Relaxed structures from a DFT study of P substituting for Al at the (112)[1-10] symmetric tilt grain boundary in θ-CuAl2

They can include metastable forms and reference structures, such as a clean host or a free molecule. Learned potentials proposed many of the starting structures, and made any amorphous part.

A periodic cell (Al91Cu46P), relaxed in r2SCAN with the first 26 atoms held:
138
Lattice="8.4873 4.8752 0 0 9.7504 0 0 0 24.1337" pbc="T T T"
Cu 2.206 10.492 0.028
Al 5.259 6.214 0.235
Cu 5.397 8.657 0.212
Al 5.373 11.349 0.301
Al 1.018 3.475 0.866
Al 1.043 8.431 1.056
Cu 7.33 7.245 1.544
Cu 3.241 7.186 1.645
Cu 7.439 12.091 1.563
Cu 3.236 2.311 1.651
Al 3.938 4.649 1.85
Al 6.684 4.675 1.794
Al 3.839 9.618 1.832
Al 6.823 9.653 1.849
Cu 1.075 7.252 22.241
Cu 5.279 7.357 22.188
Al 4.603 9.841 22.171
Cu 5.276 12.266 22.185
Cu 1.073 2.346 22.286
Al 7.438 8.477 22.813
Al 7.352 13.242 23.09
Al 3.236 3.047 23.456
Al 3.141 7.976 23.458
Al 8.261 5.855 23.911
Al 8.46 10.733 23.936
Cu 2.489 5.522 24.067
Al 1.083 1.108 2.407
Al 1.129 5.88 2.393
Al 5.322 7.301 3.082
Al 5.346 12.129 3.073
Cu 7.447 6.042 3.745
Al 2.419 3.54 3.826
Cu 3.232 6.007 3.813
Al 2.437 8.411 3.822
Al 8.252 8.431 3.785
Cu 3.219 10.901 3.831
Cu 7.489 10.932 3.797
Al 8.255 13.332 3.771
Al 5.35 4.734 4.462
Al 5.352 9.617 4.459
Al 1.09 1.234 5.216
Al 1.115 6.102 5.218
Al 3.999 2.391 5.894
Cu 3.23 4.823 5.906
Cu 7.471 4.851 5.852
Al 3.994 7.264 5.888
Al 6.714 7.285 5.861
Cu 3.228 9.707 5.896
Cu 7.473 9.723 5.869
Al 6.71 12.168 5.872
Al 1.103 3.572 6.529
Al 1.1 8.448 6.503
Al 5.36 4.909 7.305
Al 5.353 9.811 7.298
Al 8.25 6.13 7.947
Al 8.293 11.028 7.934
Cu 3.233 3.63 7.988
Al 2.468 6.092 7.99
Cu 3.236 8.508 7.975
Cu 7.479 8.524 7.953
Al 2.438 10.977 7.979
Cu 7.472 13.407 7.955
Al 5.357 7.251 8.561
Al 5.368 12.143 8.629
Al 1.096 3.732 9.317
Al 1.115 8.7 9.257
Al 6.757 9.899 9.836
Al 6.815 4.935 9.965
Al 3.955 9.755 9.992
Cu 3.236 2.401 10.121
Al 3.818 4.835 10.088
Cu 3.241 7.321 10.117
Cu 7.419 7.381 10.166
Cu 7.464 12.267 10.225
Al 1.119 6.139 10.771
Al 1.151 1.413 10.974
P 5.359 6.54 11.174
Al 5.267 11.598 11.413
Al 0.381 8.784 11.791
Al 0.013 3.918 11.853
Cu 5.999 9.169 12.012
Cu 6.529 3.891 12.24
Cu 3.184 6.016 12.329
Al 3.2 8.48 12.286
Al 3.119 3.296 12.377
Al 7.426 6.185 12.967
Al 7.478 11.155 13.002
Cu 1.037 2.543 13.615
Cu 1.154 7.414 13.636
Cu 5.224 7.376 13.59
Cu 5.226 12.297 13.761
Al 1.614 4.997 13.863
Al 1.817 9.982 13.89
Al 4.55 9.954 13.928
Al 4.652 4.956 13.953
Al 7.32 8.676 14.415
Al 7.4 13.563 14.561
Al 3.189 7.315 15.114
Al 3.123 2.501 15.165
Al 0.222 1.306 15.838
Cu 0.98 3.712 15.839
Al 0.239 6.208 15.848
Cu 1.048 8.59 15.823
Cu 5.262 3.711 15.949
Al 6.044 6.21 15.884
Cu 5.255 8.597 15.869
Al 6.062 11.073 15.909
Al 3.132 5.023 16.532
Al 3.145 9.878 16.533
Al 7.365 8.528 17.273
Al 7.394 13.399 17.329
Al 1.768 2.47 17.926
Cu 1.014 4.909 17.922
Al 1.781 7.347 17.933
Cu 1.015 9.787 17.918
Cu 5.255 4.933 17.993
Al 4.489 7.37 17.962
Cu 5.257 9.808 17.978
Al 4.47 12.241 17.989
Al 7.383 6.192 18.592
Al 7.386 11.047 18.599
Al 3.133 4.85 19.372
Al 3.131 9.723 19.359
Cu 1.005 1.233 20.015
Al 0.206 3.611 19.99
Cu 1.006 6.107 20.01
Al 0.222 8.494 20
Al 6.042 3.678 20.063
Cu 5.259 6.149 20.06
Al 6.031 8.56 20.066
Cu 5.26 11.006 20.072
Al 3.127 2.498 20.692
Al 3.13 7.387 20.687
Al 7.385 5.942 21.378
Al 7.397 10.929 21.401
Al 1.728 4.747 21.91
Al 1.755 9.656 21.924
Al 4.543 4.927 22.082

A periodic cell (Al91Cu46P), relaxed in r2SCAN with the first 26 atoms held:
138
Lattice="8.4873 4.8752 0 0 9.7504 0 0 0 24.1337" pbc="T T T"
Cu 2.206 10.492 0.028
Al 5.259 6.214 0.235
Cu 5.397 8.657 0.212
Al 5.373 11.349 0.301
Al 1.018 3.475 0.866
Al 1.043 8.431 1.056
Cu 7.33 7.245 1.544
Cu 3.241 7.186 1.645
Cu 7.439 12.091 1.563
Cu 3.236 2.311 1.651
Al 3.938 4.649 1.85
Al 6.684 4.675 1.794
Al 3.839 9.618 1.832
Al 6.823 9.653 1.849
Cu 1.075 7.252 22.241
Cu 5.279 7.357 22.188
Al 4.603 9.841 22.171
Cu 5.276 12.266 22.185
Cu 1.073 2.346 22.286
Al 7.438 8.477 22.813
Al 7.352 13.242 23.09
Al 3.236 3.047 23.456
Al 3.141 7.976 23.458
Al 8.261 5.855 23.911
Al 8.46 10.733 23.936
Cu 2.489 5.522 24.067
Al 1.09 1.106 2.408
Al 1.133 5.879 2.397
Al 5.322 7.285 3.087
Al 5.347 12.125 3.075
Cu 7.453 6.037 3.743
Al 2.43 3.534 3.827
Cu 3.231 5.997 3.817
Al 2.441 8.401 3.835
Al 8.258 8.424 3.78
Cu 3.223 10.89 3.84
Cu 7.499 10.926 3.794
Al 8.258 13.326 3.768
Al 5.358 9.608 4.443
Al 5.351 4.728 4.46
Al 1.094 1.218 5.217
Al 1.123 6.093 5.237
Cu 7.481 4.833 5.845
Al 3.997 2.372 5.904
Cu 3.227 4.804 5.922
Al 3.983 7.249 5.91
Al 6.702 7.271 5.856
Cu 3.221 9.685 5.92
Cu 7.492 9.705 5.858
Al 6.711 12.149 5.866
Al 1.093 3.56 6.533
Al 1.104 8.428 6.535
Al 5.368 9.786 7.207
Al 5.358 4.871 7.274
Al 8.244 6.117 7.944
Cu 7.467 13.373 7.949
Cu 3.213 3.59 8.017
Al 2.423 6.057 7.994
Cu 3.242 8.51 8.035
Cu 7.452 8.512 7.962
Al 2.418 10.934 7.993
Al 8.219 10.978 7.998
Al 5.36 7.173 8.575
Al 5.359 12.14 8.587
Al 1.082 3.683 9.329
Al 1.046 8.623 9.293
Al 6.42 9.787 9.794
Al 6.748 4.95 9.875
P 3.868 9.747 10.034
Cu 3.187 2.311 10.139
Al 3.898 4.758 10.108
Cu 3.225 7.208 10.082
Cu 7.375 7.407 10.191
Cu 7.345 12.189 10.245
Al 1.067 6.162 10.753
Al 1.044 1.404 11.038
Al 5.351 6.659 11.388
Al 5.207 11.536 11.451
Al 0.084 3.926 11.846
Al 0.219 8.756 11.824
Cu 6.279 4.12 12.107
Al 3.275 8.557 12.175
Cu 6.162 9.091 12.152
Cu 3.109 6.077 12.302
Al 3.107 3.283 12.379
Al 7.493 11.191 12.913
Al 7.435 6.223 13.11
Cu 1.048 2.556 13.636
Cu 1.187 7.413 13.597
Cu 5.214 7.447 13.712
Cu 5.25 12.344 13.746
Al 1.815 9.972 13.848
Al 1.687 5.004 13.916
Al 4.644 5.025 13.899
Al 4.56 10.004 13.926
Al 7.362 8.767 14.471
Al 7.4 13.537 14.472
Al 3.134 2.524 15.158
Al 3.16 7.337 15.171
Al 0.232 1.32 15.826
Al 0.23 6.222 15.844
Cu 1.038 8.606 15.794
Cu 0.989 3.724 15.86
Cu 5.26 3.759 15.914
Al 6.043 6.237 15.904
Cu 5.245 8.637 15.88
Al 6.059 11.118 15.909
Al 3.128 5.026 16.546
Al 3.133 9.911 16.524
Al 7.361 8.546 17.29
Al 7.393 13.419 17.283
Al 1.777 2.482 17.934
Cu 1.006 4.925 17.934
Al 1.774 7.36 17.924
Cu 1.012 9.796 17.903
Cu 5.256 4.949 17.98
Al 4.482 7.39 17.972
Cu 5.248 9.833 17.975
Al 4.479 12.266 17.977
Al 7.382 6.201 18.585
Al 7.381 11.074 18.595
Al 3.131 4.86 19.374
Al 3.125 9.732 19.355
Cu 1.003 1.238 20.008
Al 0.201 3.618 19.993
Cu 1.002 6.12 20.014
Al 0.218 8.505 19.992
Al 6.039 3.686 20.056
Cu 5.259 6.155 20.056
Al 6.026 8.569 20.064
Cu 5.257 11.016 20.071
Al 3.125 2.503 20.689
Al 3.131 7.396 20.685
Al 7.386 5.941 21.374
Al 7.394 10.926 21.401
Al 1.725 4.749 21.909
Al 1.754 9.658 21.921
Al 4.542 4.928 22.078

A slab (Al91Cu46P), relaxed in r2SCAN with the first 26 atoms held:
138
Lattice="8.4873 4.8752 0 0 9.7504 0 0 0 36.73" pbc="T T F"
Al 4.653 9.861 16.33
Cu 5.326 12.283 16.344
Cu 1.134 2.365 16.442
Cu 1.128 7.278 16.404
Cu 5.34 7.372 16.353
Al 7.498 8.501 16.944
Al 7.402 13.268 17.236
Al 3.289 3.054 17.622
Al 3.202 7.982 17.62
Al 0.022 5.878 18.091
Al 8.321 5.877 18.073
Cu 2.542 5.522 18.235
Cu 2.274 10.495 18.33
Al 5.314 6.227 18.544
Cu 5.461 8.673 18.502
Al 5.428 11.358 18.605
Al 1.071 3.484 19.176
Al 1.094 8.432 19.334
Cu 7.394 7.242 19.864
Cu 7.496 12.094 19.878
Cu 3.29 2.313 19.969
Cu 3.291 7.186 19.957
Al 6.75 4.679 20.083
Al 3.899 9.619 20.14
Al 6.899 9.654 20.135
Al 3.986 4.658 20.159
Al 3.205 8.314 6.542
Al 3.2 3.481 6.975
Cu 3.198 6.042 7.179
Al 7.555 6.23 7.541
Al 7.322 11.102 7.536
Al 1.126 4.962 7.656
Al 5.258 4.969 7.691
Cu 1.133 7.436 7.791
Cu 5.27 7.443 7.803
Cu 1.136 2.539 7.917
Cu 5.263 12.294 7.93
Al 1.751 9.945 7.954
Al 4.641 9.949 7.976
Al 7.39 8.648 8.603
Al 7.491 13.518 8.595
Al 3.204 7.393 9.348
Al 3.203 2.401 9.469
Cu 1.093 3.79 10.002
Cu 5.312 3.796 10.024
Al 0.333 6.222 10.02
Al 6.064 6.237 10.045
Cu 1.069 8.616 10.008
Cu 5.325 8.626 10.04
Al 0.316 1.348 10.061
Al 6.085 11.109 10.079
Al 3.201 5.057 10.681
Al 3.195 9.833 10.708
Al 7.441 8.579 11.435
Al 7.439 13.453 11.434
Al 1.838 2.515 12.094
Cu 1.074 4.947 12.1
Cu 5.318 4.962 12.131
Al 1.842 7.389 12.087
Al 4.543 7.404 12.113
Cu 1.066 9.822 12.104
Cu 5.322 9.841 12.146
Al 4.559 12.285 12.119
Al 7.441 6.228 12.746
Al 7.44 11.1 12.753
Al 3.195 4.884 13.523
Al 3.192 9.727 13.518
Al 0.257 3.646 14.149
Cu 1.068 1.269 14.18
Al 6.099 3.705 14.21
Cu 1.058 6.146 14.174
Cu 5.325 6.172 14.214
Al 0.272 8.527 14.162
Al 6.087 8.587 14.226
Cu 5.314 11.037 14.229
Al 3.188 2.528 14.852
Al 3.192 7.404 14.861
Al 7.444 5.955 15.541
Al 7.451 10.949 15.559
Al 1.781 4.774 16.069
Al 1.815 9.681 16.084
Al 4.599 4.947 16.244
Al 1.141 1.105 20.704
Al 1.183 5.895 20.696
Al 5.373 7.289 21.395
Al 5.404 12.138 21.384
Al 2.475 3.546 22.138
Cu 3.276 6.011 22.129
Cu 7.506 6.041 22.059
Al 2.484 8.415 22.125
Al 8.308 8.43 22.09
Cu 3.273 10.908 22.146
Cu 7.544 10.933 22.094
Al 8.308 13.328 22.072
Al 5.393 9.614 22.747
Al 5.399 4.739 22.776
Al 1.14 1.238 23.525
Al 1.164 6.101 23.538
Cu 7.53 9.712 24.149
Al 4.034 2.398 24.236
Cu 3.287 4.82 24.22
Cu 7.527 4.835 24.151
Al 3.997 7.269 24.231
Al 6.718 7.27 24.156
Cu 3.231 9.694 24.202
Al 6.763 12.145 24.182
Al 1.176 3.592 24.875
Al 1.132 8.431 24.887
Al 5.35 9.771 25.497
Al 5.421 4.926 25.615
Al 8.287 6.115 26.211
Cu 7.516 8.473 26.199
Al 8.366 10.99 26.243
Al 2.58 6.077 26.349
Cu 3.212 8.507 26.317
Al 2.509 10.998 26.268
Cu 7.505 13.38 26.253
Cu 3.302 3.66 26.361
Al 5.361 12.12 26.939
Al 5.347 7.29 26.956
Al 1.08 3.703 27.664
Al 1.096 8.418 27.809
Al 6.535 9.836 27.878
Al 7.236 4.856 28.388
Cu 3.299 2.377 28.529
Cu 3.29 7.251 28.549
Cu 7.452 7.401 28.473
Al 3.515 9.687 28.498
Cu 7.363 12.124 28.477
Al 1.11 1.237 28.719
Al 3.271 4.81 28.712
Al 0.968 6.046 29.05
Cu 5.33 3.732 29.322
Al 5.323 6.206 29.639
Cu 5.345 8.634 29.671
Al 5.306 11.163 29.863
Al 7.532 9.687 30.431
P 7.047 7.395 30.809

A slab (Al91Cu46P), relaxed in r2SCAN with the first 26 atoms held:
138
Lattice="8.4873 4.8752 0 0 9.7504 0 0 0 36.73" pbc="T T F"
Al 4.653 9.861 16.33
Cu 5.326 12.283 16.344
Cu 1.134 2.365 16.442
Cu 1.128 7.278 16.404
Cu 5.34 7.372 16.353
Al 7.498 8.501 16.944
Al 7.402 13.268 17.236
Al 3.289 3.054 17.622
Al 3.202 7.982 17.62
Al 0.022 5.878 18.091
Al 8.321 5.877 18.073
Cu 2.542 5.522 18.235
Cu 2.274 10.495 18.33
Al 5.314 6.227 18.544
Cu 5.461 8.673 18.502
Al 5.428 11.358 18.605
Al 1.071 3.484 19.176
Al 1.094 8.432 19.334
Cu 7.394 7.242 19.864
Cu 7.496 12.094 19.878
Cu 3.29 2.313 19.969
Cu 3.291 7.186 19.957
Al 6.75 4.679 20.083
Al 3.899 9.619 20.14
Al 6.899 9.654 20.135
Al 3.986 4.658 20.159
P 3.21 8.451 6.734
Al 3.203 3.509 6.919
Cu 3.203 6.171 7.165
Al 7.554 6.231 7.532
Al 7.331 11.103 7.526
Al 1.149 4.967 7.65
Al 5.245 4.973 7.682
Cu 1.126 7.429 7.841
Cu 1.161 2.524 7.886
Cu 5.281 7.437 7.856
Cu 5.247 12.28 7.898
Al 1.73 9.916 8.003
Al 4.667 9.922 8.025
Al 7.4 8.654 8.6
Al 7.488 13.525 8.592
Al 3.206 2.4 9.437
Al 3.203 7.434 9.397
Cu 1.106 3.776 9.984
Cu 5.303 3.782 10.005
Al 0.37 6.22 10.02
Al 6.034 6.235 10.044
Cu 1.059 8.632 10.038
Al 0.284 1.367 10.081
Cu 5.337 8.643 10.067
Al 6.121 11.127 10.099
Al 3.202 5.057 10.675
Al 3.196 9.847 10.725
Al 7.451 8.575 11.432
Al 7.432 13.45 11.432
Al 1.845 2.514 12.094
Cu 1.084 4.946 12.088
Cu 5.312 4.96 12.117
Al 1.841 7.395 12.112
Al 4.547 7.409 12.137
Cu 1.062 9.826 12.118
Al 4.556 12.283 12.117
Cu 5.327 9.844 12.158
Al 7.436 6.23 12.749
Al 7.446 11.102 12.755
Al 3.197 4.869 13.527
Al 3.193 9.744 13.531
Cu 1.062 1.273 14.183
Al 0.261 3.649 14.151
Al 6.093 3.707 14.212
Cu 1.059 6.143 14.171
Cu 5.324 6.17 14.208
Al 0.266 8.527 14.174
Al 6.091 8.588 14.236
Cu 5.32 11.041 14.23
Al 3.188 2.528 14.856
Al 3.193 7.409 14.854
Al 7.439 5.955 15.542
Al 7.454 10.953 15.559
Al 1.783 4.774 16.07
Al 1.817 9.682 16.087
Al 4.599 4.947 16.24
Al 1.145 1.107 20.709
Al 1.187 5.893 20.693
Al 5.377 7.29 21.395
Al 5.403 12.126 21.387
Cu 7.509 6.04 22.041
Al 2.464 3.542 22.136
Cu 3.276 6.016 22.137
Al 2.489 8.417 22.136
Al 8.302 8.426 22.088
Cu 7.552 10.931 22.089
Al 8.312 13.329 22.069
Cu 3.271 10.902 22.159
Al 5.395 4.736 22.741
Al 5.397 9.609 22.74
Al 1.136 1.233 23.54
Al 1.154 6.109 23.551
Cu 7.525 4.838 24.132
Al 6.74 7.265 24.149
Cu 7.526 9.709 24.149
Al 6.742 12.144 24.149
Cu 3.244 4.813 24.216
Cu 3.244 9.692 24.222
Al 4.003 2.396 24.257
Al 4.002 7.269 24.252
Al 1.145 3.572 24.907
Al 1.146 8.451 24.907
Al 5.36 4.923 25.487
Al 5.36 9.797 25.487
Al 8.349 6.108 26.235
Cu 7.5 8.463 26.218
Al 8.346 10.984 26.242
Cu 7.503 13.343 26.21
Cu 3.228 3.641 26.36
Al 2.528 6.096 26.351
Cu 3.233 8.516 26.36
Al 2.532 10.97 26.356
Al 5.308 7.295 26.992
Al 5.309 12.176 26.991
Al 1.04 3.647 27.78
Al 6.478 5.007 27.848
Al 1.04 8.521 27.778
Al 6.469 9.881 27.851
Cu 7.356 7.36 28.542
Cu 7.356 12.232 28.538
Cu 3.258 2.391 28.595
Al 3.433 4.831 28.609
Cu 3.256 7.267 28.593
Al 3.429 9.704 28.619
Al 1.004 1.221 28.952
Al 1.006 6.097 28.955
Cu 5.363 3.728 29.605
Cu 5.361 8.604 29.612
Al 5.338 6.233 29.931
Al 5.336 11.109 29.938
Al 7.638 4.589 30.19
Al 7.634 9.477 30.196

A slab (Al91Cu46P), relaxed in r2SCAN with the first 26 atoms held:
138
Lattice="8.4873 4.8752 0 0 9.7504 0 0 0 36.73" pbc="T T F"
Al 4.653 9.861 16.33
Cu 5.326 12.283 16.344
Cu 1.134 2.365 16.442
Cu 1.128 7.278 16.404
Cu 5.34 7.372 16.353
Al 7.498 8.501 16.944
Al 7.402 13.268 17.236
Al 3.289 3.054 17.622
Al 3.202 7.982 17.62
Al 0.022 5.878 18.091
Al 8.321 5.877 18.073
Cu 2.542 5.522 18.235
Cu 2.274 10.495 18.33
Al 5.314 6.227 18.544
Cu 5.461 8.673 18.502
Al 5.428 11.358 18.605
Al 1.071 3.484 19.176
Al 1.094 8.432 19.334
Cu 7.394 7.242 19.864
Cu 7.496 12.094 19.878
Cu 3.29 2.313 19.969
Cu 3.291 7.186 19.957
Al 6.75 4.679 20.083
Al 3.899 9.619 20.14
Al 6.899 9.654 20.135
Al 3.986 4.658 20.159
Al 3.207 8.314 6.541
Al 3.201 3.48 6.975
Cu 3.199 6.042 7.182
Al 7.556 6.229 7.54
Al 7.323 11.101 7.539
Al 1.128 4.961 7.657
Al 5.26 4.968 7.69
Cu 1.134 7.434 7.789
Cu 5.271 7.442 7.805
Cu 1.138 2.537 7.917
Cu 5.264 12.293 7.93
Al 1.751 9.944 7.953
Al 4.641 9.948 7.976
Al 7.392 8.646 8.603
Al 7.492 13.518 8.594
Al 3.204 7.396 9.348
Al 3.205 2.4 9.469
Cu 1.094 3.788 10.002
Cu 5.313 3.795 10.024
Al 0.334 6.221 10.021
Al 6.066 6.238 10.044
Cu 1.068 8.615 10.008
Cu 5.327 8.626 10.04
Al 0.317 1.346 10.061
Al 6.085 11.109 10.08
Al 3.202 5.057 10.678
Al 3.195 9.832 10.708
Al 7.442 8.579 11.435
Al 7.439 13.452 11.435
Al 1.838 2.514 12.095
Cu 1.077 4.947 12.1
Cu 5.318 4.962 12.129
Al 1.843 7.389 12.085
Al 4.543 7.404 12.113
Cu 1.065 9.821 12.104
Cu 5.322 9.841 12.146
Al 4.558 12.285 12.12
Al 7.441 6.228 12.747
Al 7.442 11.097 12.753
Al 3.197 4.882 13.523
Al 3.191 9.728 13.516
Al 0.257 3.646 14.148
Cu 1.067 1.269 14.181
Al 6.098 3.705 14.208
Cu 1.062 6.145 14.174
Cu 5.327 6.172 14.212
Al 0.271 8.526 14.161
Al 6.086 8.588 14.228
Cu 5.315 11.037 14.23
Al 3.188 2.525 14.854
Al 3.195 7.407 14.861
Al 7.443 5.944 15.545
Al 7.453 10.95 15.557
Al 1.782 4.773 16.07
Al 1.82 9.681 16.082
Al 4.602 4.946 16.239
Al 1.146 1.101 20.705
Al 1.182 5.892 20.697
Al 5.373 7.302 21.389
Al 5.409 12.115 21.38
Cu 7.502 6.048 22.027
Al 2.464 3.535 22.135
Cu 3.276 6.017 22.132
Al 2.496 8.421 22.134
Al 8.296 8.425 22.111
Cu 7.555 10.916 22.114
Al 8.321 13.328 22.053
Cu 3.285 10.897 22.151
Al 5.393 4.733 22.703
Al 5.416 9.604 22.787
Al 1.148 1.231 23.507
Al 1.154 6.08 23.564
Cu 7.536 4.851 24.091
Al 6.741 12.127 24.135
Cu 3.233 4.806 24.209
Al 4.018 7.255 24.224
Al 6.77 7.281 24.202
Cu 3.292 9.704 24.221
Cu 7.523 9.688 24.21
Al 4.002 2.402 24.25
Al 1.189 8.438 24.807
Al 1.131 3.56 24.887
Al 5.37 4.876 25.412
Al 5.415 9.769 25.618
Cu 7.561 13.333 26.108
Al 8.363 6.094 26.208
Al 2.476 6.098 26.335
Cu 3.295 8.506 26.313
Al 2.562 10.939 26.33
Al 8.234 10.967 26.334
Cu 3.224 3.668 26.378
Cu 7.51 8.537 26.396
Al 5.369 7.215 26.845
Al 5.396 12.178 26.836
Al 1.072 8.601 27.564
Al 1.132 3.433 27.718
Al 6.479 4.904 27.753
Cu 3.365 2.322 28.481
Cu 7.364 7.118 28.457
Cu 3.357 7.24 28.456
Cu 7.423 12.313 28.478
Al 3.307 9.635 28.67
Al 3.244 4.805 28.792
Al 7.543 9.7 28.759
Al 1.03 1.124 28.99
Al 1.132 6.61 29.242
Cu 5.421 8.566 29.169
Al 5.411 11.057 29.423
Cu 5.326 3.707 29.515
Al 5.323 6.211 29.765
P 1.107 4.448 30.038
Al 7.56 4.639 30.166
